Relaxed structures: I-42d ZnGeP2(110) on P-4m2 Ga2AsP(100) [zincblende (110)]

1 cell of ZnGeP2(110) on 2 of Ga2AsP(100), with [1-1-1] along [011]; the film is strained by +4.1% and +1.8% in the plane and −1.6% along its normal. The learned potential PET-MAD placed the film on the substrate, for up to three pairs of terminations. DFT then relaxed up to 6 Å on each side of the interface, with the rest of the substrate held and the rest of the film rigid, and the same atoms of each slab alone.

The strained slab of I-42d ZnGeP2(110) alone (12 Ge, 24 P and 12 Zn atoms), relaxed in r2SCAN+rVV10:
48
Lattice="3.9122 5.5611 0 -3.9122 5.5611 0 0 0 34.56" pbc="T T F"
P -0.081 5.68 6.619
P 0.03 0.107 6.845
Zn 1.851 4.57 7.299
Ge -1.876 4.588 7.35
Zn -0.062 6.932 8.683
P 1.91 8.311 8.727
Ge -0.032 1.437 8.758
P 1.918 2.779 8.792
Zn -2.006 4.207 10.668
Ge 1.937 4.202 10.674
P -0.009 5.568 10.661
P 3.861 5.587 10.657
P 1.942 2.788 12.54
Zn -0.029 1.415 12.554
Ge -0.033 6.976 12.554
P 1.907 8.344 12.566
Ge -1.986 4.197 14.442
Zn 1.925 4.197 14.445
P -0.047 5.565 14.433
P 3.898 5.567 14.457
Ge -0.033 1.415 16.336
P 1.907 2.783 16.347
Zn -0.029 6.977 16.336
P 1.942 8.349 16.322
Zn -1.987 4.197 18.227
Ge 1.926 4.197 18.224
P -0.014 5.567 18.239
P 3.865 5.565 18.215
Zn -0.029 1.415 20.117
P 1.942 2.788 20.104
Ge -0.033 6.976 20.117
P 1.907 8.344 20.129
Ge -1.986 4.197 22.005
Zn 1.925 4.197 22.008
P -0.047 5.565 21.996
P 3.898 5.567 22.02
Ge -0.018 1.42 23.895
P 1.913 2.807 23.902
Zn -0.041 6.982 23.891
P 1.946 8.353 23.9
Ge 1.926 4.219 25.809
P -0.036 5.542 25.824
P 3.887 5.556 25.772
Zn -1.99 4.153 25.882
Ge 0.072 7.367 27.239
Zn -0.113 1.774 27.288
P 1.984 2.888 27.735
P -2.04 2.902 27.946

The interface (12 As, 24 Ga, 12 Ge, 36 P and 12 Zn atoms), relaxed in r2SCAN+rVV10:
96
Lattice="3.9122 5.5611 0 -3.9122 5.5611 0 0 0 60.48" pbc="T T F"
P -1.956 2.947 7.905
P 1.956 2.947 7.905
Ga -0.001 1.808 8.446
Ga -0.001 7.369 8.446
Ga -1.951 4.116 9.973
Ga 1.961 4.116 9.973
As 0.005 5.553 10.016
As 0.005 11.114 10.016
Ga 0.002 1.444 11.987
P -1.955 2.796 11.974
P 1.958 2.796 11.974
Ga 0.002 7.005 11.987
As 0 0 13.934
Ga -1.956 4.122 13.934
Ga 1.956 4.122 13.934
As 0 5.561 13.934
Ga 0 1.439 15.89
P -1.956 2.781 15.89
P 1.956 2.781 15.89
Ga 0 7 15.89
As 0 0 17.846
Ga -1.956 4.122 17.846
Ga 1.956 4.122 17.846
As 0 5.561 17.846
Ga 0 1.439 19.803
P -1.956 2.781 19.803
P 1.956 2.781 19.803
Ga 0 7 19.803
As 0 0 21.759
Ga -1.956 4.122 21.759
Ga 1.956 4.122 21.759
As 0 5.561 21.759
Ga 0 1.439 23.715
P -1.956 2.781 23.715
P 1.956 2.781 23.715
Ga 0 7 23.715
Ga -1.955 4.126 25.669
Ga 1.95 4.125 25.66
As -0.001 5.563 25.664
As 3.908 5.562 25.68
Ga -0.001 1.458 27.629
Ga -0.007 6.979 27.634
P -1.948 8.341 27.602
P 1.94 8.344 27.627
Ga -1.895 4.146 29.568
Ga 1.879 4.099 29.56
As 3.889 5.541 29.591
As 0.011 5.606 29.61
P 1.937 2.802 31.513
P 1.961 8.325 31.531
Ge 0.056 1.443 31.552
Zn -0.061 6.999 31.587
P -0.002 0.007 33.405
Ge -1.964 4.225 33.404
Zn 1.944 4.195 33.405
P -0.015 5.567 33.45
Zn -0.007 1.427 35.308
P 1.965 2.793 35.318
Ge -0.015 6.985 35.312
P 1.926 8.353 35.273
Zn -1.963 4.2 37.197
Ge 1.946 4.2 37.197
P 0.009 5.573 37.183
P 3.886 5.567 37.209
Ge -0.007 1.42 39.085
P -1.947 2.79 39.1
P 1.931 2.788 39.076
Zn -0.008 6.981 39.088
P 0.009 0.012 40.965
Ge -1.966 4.2 40.979
Zn 1.949 4.2 40.979
P -0.026 5.567 40.99
Zn -0.008 1.42 42.87
Ge -0.007 6.981 42.867
P 1.931 8.349 42.858
P -1.947 8.351 42.882
P 0.009 5.573 44.747
Zn -1.963 4.2 44.761
Ge 1.946 4.2 44.761
P 3.886 5.567 44.772
Ge -0.007 1.42 46.648
P 1.931 2.788 46.639
P -1.947 2.79 46.664
Zn -0.008 6.981 46.652
Ge -1.952 4.204 48.538
Zn 1.938 4.206 48.534
P -3.9 5.576 48.543
P -0.02 5.591 48.545
P 1.953 8.341 50.415
Zn -0.012 1.377 50.525
P 1.942 2.766 50.468
Ge -0.007 7.004 50.452
Zn -2.047 4.558 51.931
Ge 2.051 4.59 51.882
P 0.05 5.673 52.378
P -0.061 0.126 52.589
